Relaxed structures from a DFT study of interstitial H near the interface of pseudomorphic Si0.75Ge0.25 on Si(001)

They can include metastable forms and reference structures, such as a clean host or a free molecule. Learned potentials proposed many of the starting structures, and made any amorphous part.

A periodic cell (Ge30HSi210, net moment 1 μB), relaxed in r2SCAN:
241
Lattice="12.174 0 0 0 12.174 0 0 0 32.9198" pbc="T T T"
Si 7.916 0.597 0.69
Si 11.564 1.851 0.693
Si 3.039 3.03 0.712
Si 6.682 4.284 0.691
Ge 10.345 5.472 0.715
Si 1.831 6.682 0.71
Si 5.473 7.923 0.707
Ge 9.123 9.133 0.715
Ge 0.63 10.307 0.693
Si 4.271 11.563 0.717
Ge 0.015 0.022 2.088
Si 3.661 1.213 2.081
Ge 7.311 2.441 2.083
Si 10.969 3.629 2.104
Si 2.409 4.847 2.061
Si 6.108 6.105 2.055
Si 9.753 7.306 2.118
Si 1.233 8.477 2.107
Si 4.862 9.735 2.086
Si 8.476 10.975 2.088
Ge 4.252 5.489 3.436
Si 7.915 6.704 3.436
Si 1.867 0.604 3.466
Si 5.472 1.792 3.461
Si 9.165 3.024 3.475
Si 0.604 4.267 3.455
Si 11.584 7.888 3.473
Si 3.046 9.128 3.462
Si 6.675 10.347 3.461
Ge 10.31 11.562 3.495
Si 0.005 6.067 4.848
Si 3.615 7.31 4.837
Si 7.3 8.509 4.788
Si 10.978 9.703 4.824
Si 2.474 10.964 4.817
Si 6.093 12.17 4.838
Si 9.724 1.238 4.889
Ge 1.213 2.428 4.864
Ge 4.873 3.62 4.875
Ge 8.535 4.872 4.851
Si 7.894 0.631 6.22
Si 10.386 5.457 6.247
Si 1.824 6.666 6.213
Ge 5.484 7.873 6.199
Ge 9.142 9.07 6.197
Ge 0.631 10.353 6.211
Si 4.266 11.604 6.197
Si 11.54 1.817 6.264
Si 3.034 3.039 6.279
Si 6.711 4.244 6.26
Si 0.014 0.014 7.625
Si 3.661 1.214 7.613
Si 7.31 2.43 7.615
Si 10.963 3.643 7.633
Si 2.433 4.866 7.618
Si 6.084 6.044 7.621
Si 9.727 7.24 7.616
Si 1.209 8.478 7.567
Ge 4.886 9.772 7.591
Ge 8.546 10.964 7.606
Si 1.838 0.618 8.981
Si 5.483 1.84 8.97
Si 9.133 3.021 8.99
Si 0.618 4.256 8.997
Si 4.265 5.434 8.982
Si 7.908 6.64 8.971
Ge 11.562 7.902 8.997
Ge 3.006 9.114 8.976
Si 6.717 10.339 8.989
Si 10.397 11.554 8.999
Si 9.764 1.191 10.332
Si 2.368 10.951 10.337
Ge 6.125 0.011 10.361
Si 1.259 2.443 10.355
Si 4.872 3.632 10.371
Si 8.492 4.835 10.35
Si 0.03 6.064 10.381
Ge 3.661 7.254 10.403
Ge 7.317 8.493 10.374
Si 10.959 9.749 10.402
Si 7.99 0.592 11.74
Ge 11.596 1.79 11.74
Si 6.687 4.248 11.744
Ge 10.323 5.5 11.732
Ge 4.216 11.525 11.713
Si 3.053 3.054 11.751
Si 1.812 6.665 11.791
Si 5.5 7.856 11.79
Si 9.145 9.146 11.771
Si 0.611 10.334 11.762
Si 3.573 1.181 13.075
Si 7.398 2.429 13.053
Si 9.704 7.326 13.138
Si 1.239 8.52 13.123
Si 8.54 10.956 13.145
Ge 10.955 3.652 13.174
Si 2.444 4.855 13.152
Si 6.102 6.048 13.159
Ge 4.881 9.694 13.177
Si 0.018 12.13 13.158
Ge 5.602 1.465 14.239
Si 1.827 0.582 14.523
Si 9.097 3.06 14.544
Si 0.639 4.266 14.524
Si 4.239 5.55 14.519
Si 7.915 6.683 14.524
Ge 11.554 7.946 14.51
Si 3.01 9.131 14.549
Si 6.749 10.308 14.539
Si 10.361 11.548 14.512
H 5.191 2.757 15.258
Ge 9.727 1.212 15.908
Ge 1.227 2.432 15.915
Si 8.512 4.881 15.906
Ge 0.013 6.079 15.933
Si 3.643 7.338 15.918
Si 7.324 8.494 15.907
Si 10.946 9.77 15.924
Si 2.424 10.958 15.904
Si 6.114 12.07 15.936
Si 4.767 3.989 16.163
Si 7.884 0.609 17.302
Si 11.557 1.837 17.316
Si 6.729 4.336 17.348
Si 10.319 5.474 17.299
Si 1.853 6.717 17.315
Si 5.482 7.935 17.273
Si 9.129 9.136 17.28
Si 0.601 10.368 17.279
Si 4.243 11.57 17.272
Si 3.009 3.085 17.37
Si 4.867 9.754 18.643
Si 12.171 0.009 18.657
Si 3.662 1.224 18.652
Si 7.289 2.448 18.651
Si 10.941 3.663 18.666
Si 2.408 4.905 18.707
Si 6.093 6.145 18.686
Si 9.736 7.316 18.651
Si 1.215 8.546 18.651
Si 8.511 10.958 18.652
Si 1.826 0.623 20.011
Si 5.475 1.84 20.021
Si 9.116 3.052 20.018
Si 0.578 4.287 20.044
Si 4.262 5.5 20.03
Si 7.92 6.736 20.039
Si 11.563 7.927 20.011
Si 3.042 9.148 20.011
Si 6.688 10.36 20.015
Si 10.34 11.574 20.012
Si 6.086 0.013 21.377
Si 9.731 1.226 21.375
Si 1.211 2.448 21.375
Si 4.866 3.668 21.382
Si 8.513 4.886 21.377
Si 12.155 6.113 21.393
Si 3.647 7.326 21.383
Si 7.302 8.551 21.395
Si 10.95 9.751 21.374
Si 2.434 10.973 21.375
Si 7.91 0.618 22.739
Si 11.559 1.836 22.734
Si 3.037 3.058 22.735
Si 6.692 4.274 22.74
Si 10.333 5.494 22.745
Si 1.819 6.713 22.74
Si 5.473 7.93 22.743
Si 9.13 9.152 22.747
Si 0.605 10.361 22.731
Si 4.258 11.58 22.736
Si 12.169 0.011 24.096
Si 3.648 1.231 24.095
Si 7.302 2.445 24.097
Si 10.952 3.663 24.096
Si 2.429 4.883 24.096
Si 6.082 6.099 24.099
Si 9.729 7.319 24.104
Si 1.211 8.538 24.098
Si 4.866 9.755 24.099
Si 8.521 10.973 24.107
Si 1.822 0.621 25.455
Si 5.475 1.835 25.454
Si 9.128 3.051 25.457
Si 0.604 4.272 25.456
Si 4.256 5.487 25.455
Si 7.907 6.705 25.461
Si 11.56 7.924 25.459
Si 3.039 9.144 25.456
Si 6.692 10.358 25.46
Si 10.348 11.579 25.464
Si 6.082 0.009 26.817
Si 9.738 1.229 26.823
Si 1.215 2.446 26.816
Si 4.867 3.66 26.814
Si 8.517 4.875 26.817
Si 12.169 6.096 26.817
Si 3.648 7.314 26.812
Si 7.301 8.53 26.819
Si 10.954 9.749 26.819
Si 2.432 10.969 26.816
Si 7.908 0.615 28.176
Si 11.567 1.837 28.18
Si 3.044 3.051 28.175
Si 6.69 4.263 28.176
Si 10.343 5.48 28.175
Si 1.825 6.704 28.173
Si 5.474 7.916 28.171
Si 9.128 9.138 28.177
Si 0.609 10.355 28.175
Si 4.257 11.573 28.177
Si 0.004 0.007 29.534
Si 3.651 1.226 29.539
Si 7.297 2.437 29.539
Si 10.955 3.659 29.544
Si 2.435 4.878 29.532
Si 6.077 6.088 29.532
Si 9.733 7.305 29.531
Si 1.22 8.53 29.534
Si 4.87 9.741 29.529
Si 8.519 10.964 29.537
Si 1.828 0.611 30.898
Si 5.474 1.829 30.906
Si 9.124 3.041 30.896
Si 0.616 4.267 30.896
Si 4.256 5.482 30.901
Si 7.903 6.698 30.887
Si 11.563 7.91 30.882
Si 3.053 9.128 30.894
Si 6.691 10.351 30.892
Si 10.351 11.575 30.89
Si 8.496 4.867 32.241
Si 0.02 6.098 32.248
Si 7.277 8.516 32.244
Si 10.954 9.736 32.224
Si 2.473 10.961 32.244
Si 9.742 1.218 32.262
Si 1.22 2.438 32.257
Si 4.857 3.654 32.266
Si 3.651 7.305 32.269
Si 6.086 12.172 32.262

A periodic cell (Ge30HSi210, net moment 1 μB), relaxed in r2SCAN:
241
Lattice="12.174 0 0 0 12.174 0 0 0 32.9198" pbc="T T T"
Si 7.916 0.596 0.691
Si 11.565 1.852 0.695
Si 3.039 3.029 0.713
Si 6.681 4.283 0.693
Ge 10.344 5.472 0.718
Si 1.83 6.682 0.71
Si 5.471 7.923 0.708
Ge 9.122 9.132 0.715
Ge 0.629 10.307 0.692
Si 4.27 11.562 0.716
Ge 0.015 0.023 2.088
Si 3.661 1.212 2.082
Ge 7.311 2.44 2.086
Si 10.969 3.629 2.108
Si 2.408 4.848 2.062
Si 6.107 6.105 2.058
Si 9.751 7.307 2.12
Si 1.231 8.477 2.108
Si 4.858 9.736 2.088
Si 8.476 10.975 2.09
Ge 4.25 5.492 3.44
Si 7.912 6.706 3.439
Si 1.866 0.604 3.468
Si 5.471 1.792 3.464
Si 9.164 3.024 3.48
Si 0.605 4.271 3.46
Si 11.581 7.892 3.476
Si 3.041 9.13 3.465
Si 6.672 10.349 3.461
Ge 10.311 11.564 3.498
Si 3.613 7.314 4.84
Si 7.297 8.513 4.791
Si 10.979 9.707 4.831
Si 2.468 10.966 4.825
Si 6.09 12.17 4.842
Si 9.723 1.236 4.896
Ge 1.214 2.429 4.866
Ge 4.87 3.621 4.877
Ge 8.534 4.873 4.855
Si 0.005 6.074 4.854
Si 7.889 0.63 6.227
Si 1.822 6.678 6.222
Ge 5.481 7.877 6.203
Ge 9.138 9.08 6.199
Ge 0.626 10.36 6.228
Si 4.263 11.603 6.201
Si 11.542 1.819 6.267
Si 3.032 3.042 6.284
Si 6.708 4.246 6.262
Si 10.384 5.46 6.25
Si 0.005 0.022 7.642
Si 3.656 1.212 7.616
Si 7.305 2.432 7.619
Si 10.965 3.643 7.633
Si 2.425 4.873 7.619
Si 6.082 6.048 7.623
Si 9.727 7.25 7.611
Si 1.216 8.489 7.59
Ge 4.885 9.774 7.603
Ge 8.538 10.965 7.622
Si 1.837 0.623 8.992
Si 5.476 1.837 8.973
Si 9.134 3.02 8.987
Si 0.614 4.262 9.001
Si 4.257 5.44 8.979
Si 7.91 6.651 8.964
Ge 11.555 7.913 9
Ge 3.016 9.133 9.01
Si 6.708 10.339 9.01
Si 10.38 11.574 9.02
Si 8.502 4.844 10.327
Ge 6.121 0.015 10.379
Si 9.733 1.207 10.367
Si 1.254 2.449 10.36
Si 4.853 3.632 10.356
Si 0.02 6.074 10.381
Ge 3.671 7.249 10.424
Ge 7.316 8.482 10.392
Si 10.957 9.762 10.405
Si 2.383 10.977 10.379
Ge 11.589 1.797 11.744
Si 6.696 4.226 11.682
Ge 10.318 5.505 11.736
Si 7.955 0.617 11.787
Si 3.046 3.047 11.759
Si 1.801 6.672 11.788
Si 5.514 7.83 11.822
Si 9.145 9.161 11.774
Si 0.608 10.341 11.771
Ge 4.229 11.563 11.764
Si 3.613 1.232 13.149
Si 7.318 2.454 13.101
Si 2.422 4.861 13.143
Si 9.717 7.35 13.134
Si 1.244 8.526 13.126
Ge 10.949 3.655 13.177
Ge 4.891 9.689 13.192
Si 8.533 10.966 13.152
Si 0.009 12.137 13.162
Si 6.143 5.911 13.278
H 6.568 4.645 14.184
Si 1.823 0.582 14.519
Ge 5.471 1.855 14.517
Si 9.076 3.091 14.528
Si 0.632 4.26 14.527
Ge 11.563 7.954 14.515
Si 10.351 11.565 14.518
Si 4.189 5.492 14.557
Si 7.952 6.76 14.556
Si 3.016 9.12 14.555
Si 6.731 10.377 14.553
Si 6.078 0.002 15.916
Ge 9.708 1.237 15.903
Ge 1.224 2.423 15.921
Si 4.845 3.695 15.926
Si 8.521 4.914 15.91
Ge 0.015 6.077 15.934
Si 3.636 7.319 15.922
Si 7.316 8.56 15.919
Si 10.945 9.781 15.925
Si 2.428 10.955 15.903
Si 7.875 0.607 17.3
Si 11.549 1.835 17.31
Si 3.067 3.05 17.311
Si 6.689 4.293 17.264
Si 10.329 5.469 17.305
Si 1.851 6.709 17.319
Si 5.481 7.926 17.267
Si 9.135 9.147 17.29
Si 0.605 10.364 17.278
Si 4.25 11.566 17.269
Si 7.291 2.457 18.634
Si 6.085 6.104 18.642
Si 9.739 7.313 18.647
Si 4.865 9.745 18.636
Si 12.168 0.006 18.653
Si 3.654 1.213 18.651
Si 10.951 3.658 18.667
Si 2.44 4.872 18.665
Si 1.214 8.54 18.651
Si 8.513 10.964 18.656
Si 1.823 0.615 20.01
Si 5.478 1.835 20.007
Si 9.117 3.048 20.01
Si 0.608 4.269 20.018
Si 4.266 5.489 20.014
Si 7.909 6.709 20.006
Si 11.562 7.922 20.01
Si 3.043 9.143 20.008
Si 6.686 10.351 20.009
Si 10.342 11.572 20.013
Si 6.086 0.008 21.368
Si 9.732 1.224 21.372
Si 1.216 2.441 21.372
Si 4.869 3.659 21.371
Si 8.515 4.879 21.367
Si 12.172 6.097 21.373
Si 3.649 7.315 21.37
Si 7.298 8.529 21.372
Si 10.951 9.745 21.373
Si 2.433 10.965 21.372
Si 7.91 0.61 22.733
Si 11.561 1.832 22.73
Si 3.042 3.051 22.731
Si 6.694 4.266 22.732
Si 10.344 5.484 22.728
Si 1.824 6.704 22.731
Si 5.474 7.919 22.732
Si 9.125 9.136 22.733
Si 0.605 10.354 22.731
Si 4.26 11.575 22.73
Si 12.17 0.006 24.091
Si 3.65 1.224 24.091
Si 7.303 2.438 24.091
Si 10.954 3.658 24.091
Si 2.432 4.876 24.09
Si 6.084 6.091 24.092
Si 9.736 7.308 24.091
Si 1.214 8.528 24.093
Si 4.868 9.747 24.09
Si 8.519 10.96 24.095
Si 3.041 9.137 25.45
Si 1.823 0.615 25.45
Si 5.477 1.829 25.451
Si 9.129 3.045 25.451
Si 0.606 4.267 25.451
Si 4.258 5.482 25.451
Si 7.911 6.697 25.452
Si 11.562 7.916 25.452
Si 6.692 10.35 25.453
Si 10.346 11.569 25.454
Si 6.083 0.003 26.812
Si 9.738 1.221 26.816
Si 1.216 2.441 26.812
Si 4.868 3.654 26.81
Si 8.518 4.869 26.812
Si 12.171 6.09 26.814
Si 3.65 7.309 26.808
Si 7.304 8.523 26.811
Si 10.955 9.742 26.813
Si 2.433 10.963 26.81
Si 7.909 0.61 28.173
Si 11.566 1.831 28.175
Si 3.044 3.047 28.172
Si 6.691 4.259 28.173
Si 10.344 5.476 28.172
Si 1.826 6.7 28.17
Si 5.477 7.911 28.167
Si 9.129 9.133 28.173
Si 0.61 10.351 28.171
Si 4.257 11.569 28.174
Si 0.004 0.003 29.531
Si 3.651 1.222 29.536
Si 7.298 2.433 29.536
Si 10.955 3.654 29.541
Si 2.436 4.874 29.53
Si 6.078 6.085 29.531
Si 9.733 7.301 29.529
Si 1.22 8.526 29.532
Si 4.871 9.736 29.525
Si 8.52 10.96 29.535
Si 1.827 0.609 30.896
Si 5.474 1.826 30.904
Si 9.124 3.039 30.895
Si 0.616 4.264 30.894
Si 4.256 5.479 30.901
Si 7.902 6.695 30.887
Si 11.563 7.907 30.881
Si 3.053 9.125 30.891
Si 6.691 10.349 30.89
Si 10.351 11.572 30.888
Si 8.496 4.865 32.242
Si 0.018 6.096 32.248
Si 7.276 8.514 32.245
Si 10.953 9.734 32.224
Si 2.473 10.959 32.242
Si 9.743 1.217 32.262
Si 1.22 2.437 32.257
Si 4.857 3.652 32.266
Si 3.65 7.303 32.268
Si 6.087 12.17 32.261

A periodic cell (Ge30HSi210, charge -1), relaxed in r2SCAN:
241
Lattice="12.174 0 0 0 12.174 0 0 0 32.9198" pbc="T T T"
Si 7.917 0.596 0.69
Si 11.565 1.851 0.692
Si 3.04 3.03 0.712
Si 6.682 4.284 0.691
Ge 10.345 5.472 0.714
Si 1.831 6.682 0.71
Si 5.473 7.923 0.706
Ge 9.123 9.132 0.714
Ge 0.63 10.306 0.692
Si 4.271 11.563 0.717
Ge 0.015 0.023 2.088
Si 3.662 1.212 2.081
Ge 7.312 2.44 2.083
Si 10.97 3.629 2.104
Si 2.409 4.847 2.061
Si 6.108 6.104 2.055
Si 9.753 7.306 2.119
Si 1.233 8.476 2.108
Si 4.862 9.734 2.086
Si 8.476 10.975 2.089
Ge 4.253 5.489 3.436
Si 7.915 6.703 3.435
Si 1.868 0.603 3.466
Si 5.473 1.791 3.46
Si 9.165 3.025 3.475
Si 0.605 4.266 3.455
Si 11.584 7.888 3.473
Si 3.046 9.127 3.462
Si 6.676 10.346 3.461
Ge 10.311 11.562 3.496
Si 0.005 6.066 4.847
Si 3.616 7.309 4.836
Si 7.301 8.508 4.788
Si 10.98 9.701 4.823
Si 2.476 10.963 4.817
Si 6.094 12.17 4.838
Si 9.726 1.237 4.888
Ge 1.214 2.427 4.863
Ge 4.874 3.619 4.875
Ge 8.535 4.871 4.851
Si 7.896 0.63 6.22
Si 10.387 5.456 6.247
Si 1.825 6.665 6.213
Ge 5.485 7.872 6.2
Ge 9.144 9.069 6.198
Ge 0.633 10.352 6.211
Si 4.268 11.604 6.198
Si 11.541 1.816 6.263
Si 3.035 3.038 6.279
Si 6.712 4.243 6.262
Si 0.017 0.013 7.625
Si 3.663 1.213 7.613
Si 7.312 2.429 7.616
Si 10.965 3.641 7.633
Si 2.434 4.865 7.618
Si 6.085 6.042 7.622
Si 9.728 7.239 7.617
Si 1.211 8.476 7.568
Ge 4.888 9.771 7.591
Ge 8.548 10.963 7.607
Si 1.84 0.618 8.98
Si 5.485 1.84 8.97
Si 9.135 3.02 8.989
Si 0.62 4.254 8.996
Si 4.266 5.432 8.983
Si 7.91 6.639 8.971
Ge 11.564 7.9 8.998
Ge 3.008 9.113 8.976
Si 6.718 10.339 8.99
Si 10.401 11.554 8.999
Si 9.765 1.19 10.33
Si 8.494 4.833 10.348
Si 2.369 10.951 10.336
Ge 6.126 0.011 10.363
Si 1.261 2.442 10.354
Si 4.874 3.631 10.373
Si 0.032 6.062 10.381
Ge 3.662 7.252 10.404
Ge 7.318 8.492 10.376
Si 10.961 9.748 10.401
Si 7.992 0.593 11.742
Ge 11.599 1.789 11.739
Si 6.691 4.249 11.744
Ge 10.325 5.498 11.732
Ge 4.216 11.524 11.718
Si 3.054 3.054 11.753
Si 1.814 6.664 11.792
Si 5.5 7.854 11.793
Si 9.147 9.147 11.773
Si 0.613 10.333 11.761
Si 3.576 1.181 13.075
Si 7.402 2.43 13.052
Si 9.704 7.325 13.138
Si 1.24 8.519 13.123
Si 8.54 10.956 13.145
Ge 10.957 3.65 13.174
Si 2.446 4.853 13.152
Si 6.103 6.045 13.159
Ge 4.882 9.692 13.177
Si 0.02 12.129 13.157
Ge 5.608 1.467 14.233
Si 1.829 0.581 14.522
Si 9.098 3.062 14.544
Si 0.641 4.264 14.524
Si 4.24 5.548 14.519
Si 7.916 6.683 14.522
Ge 11.554 7.946 14.511
Si 3.011 9.127 14.549
Si 6.748 10.312 14.539
Si 10.362 11.549 14.511
H 5.189 2.755 15.26
Ge 9.726 1.212 15.908
Ge 1.227 2.429 15.915
Si 8.511 4.881 15.906
Ge 0.013 6.078 15.934
Si 3.645 7.335 15.919
Si 7.323 8.496 15.908
Si 10.946 9.771 15.923
Si 2.424 10.957 15.905
Si 6.113 12.073 15.937
Si 4.763 3.986 16.169
Si 7.882 0.611 17.304
Si 11.556 1.838 17.317
Si 6.728 4.337 17.348
Si 10.318 5.475 17.299
Si 1.854 6.718 17.316
Si 5.481 7.936 17.274
Si 9.129 9.136 17.28
Si 0.601 10.37 17.279
Si 4.243 11.571 17.273
Si 3.007 3.084 17.374
Si 7.289 2.448 18.649
Si 4.866 9.755 18.641
Si 12.17 0.009 18.657
Si 3.66 1.223 18.652
Si 10.939 3.664 18.666
Si 2.407 4.905 18.706
Si 6.091 6.144 18.682
Si 9.735 7.316 18.651
Si 1.214 8.546 18.651
Si 8.509 10.959 18.651
Si 1.824 0.625 20.012
Si 5.474 1.841 20.019
Si 9.115 3.053 20.019
Si 0.577 4.289 20.045
Si 4.261 5.501 20.028
Si 7.918 6.735 20.039
Si 11.561 7.928 20.012
Si 3.042 9.149 20.01
Si 6.687 10.361 20.014
Si 10.339 11.575 20.012
Si 6.085 0.014 21.377
Si 9.73 1.227 21.375
Si 1.209 2.449 21.376
Si 4.864 3.669 21.382
Si 8.512 4.886 21.378
Si 12.152 6.113 21.394
Si 3.646 7.326 21.383
Si 7.301 8.552 21.395
Si 10.949 9.752 21.374
Si 2.433 10.973 21.375
Si 7.908 0.62 22.739
Si 11.558 1.837 22.733
Si 3.035 3.059 22.735
Si 6.69 4.274 22.74
Si 10.331 5.496 22.746
Si 1.818 6.714 22.739
Si 5.472 7.931 22.743
Si 9.127 9.153 22.747
Si 0.603 10.363 22.731
Si 4.257 11.581 22.736
Si 12.168 0.013 24.096
Si 3.646 1.232 24.094
Si 7.301 2.446 24.096
Si 10.95 3.664 24.097
Si 2.427 4.884 24.095
Si 6.08 6.1 24.098
Si 9.727 7.32 24.104
Si 1.209 8.538 24.098
Si 4.865 9.755 24.098
Si 8.519 10.974 24.107
Si 1.821 0.621 25.455
Si 5.474 1.836 25.454
Si 9.127 3.052 25.458
Si 0.603 4.273 25.457
Si 4.255 5.488 25.454
Si 7.905 6.707 25.462
Si 11.558 7.925 25.459
Si 3.038 9.145 25.456
Si 6.691 10.359 25.459
Si 10.347 11.58 25.464
Si 6.081 0.01 26.817
Si 9.737 1.23 26.822
Si 1.214 2.446 26.816
Si 4.865 3.66 26.813
Si 8.515 4.875 26.816
Si 12.168 6.096 26.817
Si 3.647 7.315 26.812
Si 7.299 8.531 26.819
Si 10.953 9.749 26.819
Si 2.431 10.969 26.815
Si 7.907 0.615 28.175
Si 11.566 1.837 28.179
Si 3.043 3.052 28.174
Si 6.689 4.264 28.176
Si 10.342 5.48 28.174
Si 1.824 6.705 28.173
Si 5.473 7.917 28.172
Si 9.127 9.139 28.177
Si 0.608 10.356 28.174
Si 4.256 11.574 28.178
Si 0.003 0.008 29.535
Si 3.65 1.227 29.539
Si 7.297 2.437 29.538
Si 10.954 3.66 29.544
Si 2.434 4.879 29.532
Si 6.077 6.089 29.532
Si 9.732 7.306 29.531
Si 1.219 8.531 29.534
Si 4.868 9.741 29.529
Si 8.518 10.965 29.537
Si 1.827 0.612 30.899
Si 5.474 1.829 30.905
Si 9.124 3.042 30.897
Si 0.615 4.268 30.896
Si 4.255 5.482 30.901
Si 7.902 6.698 30.887
Si 11.563 7.91 30.882
Si 3.051 9.128 30.894
Si 6.69 10.351 30.892
Si 10.35 11.575 30.89
Si 8.495 4.867 32.24
Si 0.02 6.098 32.248
Si 7.277 8.516 32.244
Si 10.954 9.736 32.222
Si 2.472 10.961 32.244
Si 9.742 1.218 32.261
Si 1.22 2.438 32.257
Si 4.857 3.654 32.266
Si 3.65 7.305 32.269
Si 6.087 12.172 32.262
